Relaxed crystal structures

MgAg3Au2 (R32), relaxed in r2SCAN:
{"group": "R32", "cell": {"a": 4.998, "c": 14.457}, "sites": [["Mg", "3a", 0, 0, 0], ["Ag", "9e", 0.6692, 0, 0.5], ["Au", "6c", 0, 0, 0.3316]]}

NbAu3 (P4/mmm), relaxed in r2SCAN:
{"group": "P4/mmm", "cell": {"a": 2.913, "c": 8.245}, "sites": [["Nb", "1a", 0, 0, 0], ["Au", "1b", 0, 0, 0.5], ["Au", "2h", 0.5, 0.5, 0.2438]]}

NbAu3 (Pmmn), relaxed in r2SCAN:
{"group": "Pmmn", "origin": 2, "cell": {"a": 6.113, "b": 4.726, "c": 4.811}, "sites": [["Nb", "2a", 0.25, 0.25, 0.3243], ["Au", "2b", 0.25, 0.75, 0.6563], ["Au", "4f", 0.0007, 0.25, 0.8291]]}

Au2CdSn (Pm), relaxed in r2SCAN:
{"group": "Pm", "cell": {"a": 3.672, "b": 4.25, "c": 5.639, "beta": 107.31}, "sites": [["Au", "1a", 0, 0, 0], ["Au", "1b", 0.2046, 0.5, 0.3604], ["Cd", "1a", 0.7494, 0, 0.4659], ["Sn", "1b", 0.4491, 0.5, 0.874]]}

Au7CdAl2 (P21), relaxed in r2SCAN:
{"group": "P2_1", "cell": {"a": 7.473, "b": 7.252, "c": 6.592, "beta": 89.79}, "sites": [["Al", "2a", 0.7713, 0.69, 0.3816], ["Al", "2a", 0.7527, 0.2678, 1.1396], ["Au", "2a", -0.0835, 0.1814, 0.8134], ["Cd", "2a", 0.404, 0.8689, 0.3132], ["Au", "2a", 0.0867, 0.0923, 0.1897], ["Au", "2a", 0.577, 0.7643, 0.6968], ["Au", "2a", 0.4291, 0.0642, 0.9158], ["Au", "2a", 0.059, 0.8883, 0.566], ["Au", "2a", 0.2375, 0.4002, 0.9491], ["Au", "2a", 0.2747, 0.5528, 0.5401]]}

Au4Al (P213), no spin, relaxed in r2SCAN:
{"group": "P2_13", "cell": {"a": 6.978}, "sites": [["Au", "4a", 0.0666, 0.0666, 0.0666], ["Au", "12b", 0.0345, 0.8627, 0.6984], ["Al", "4a", 0.6859, 0.6859, 0.6859]]}

Au2CdSn (P21/m), relaxed in r2SCAN:
{"group": "P2_1/m", "cell": {"a": 6.913, "b": 4.01, "c": 6.127, "beta": 89.7}, "sites": [["Au", "2e", 0.0181, 0.25, 0.172], ["Au", "2e", 0.5279, 0.25, 0.3262], ["Sn", "2e", 0.1843, 0.25, 0.5947], ["Cd", "2e", 0.6781, 0.25, 0.8983]]}
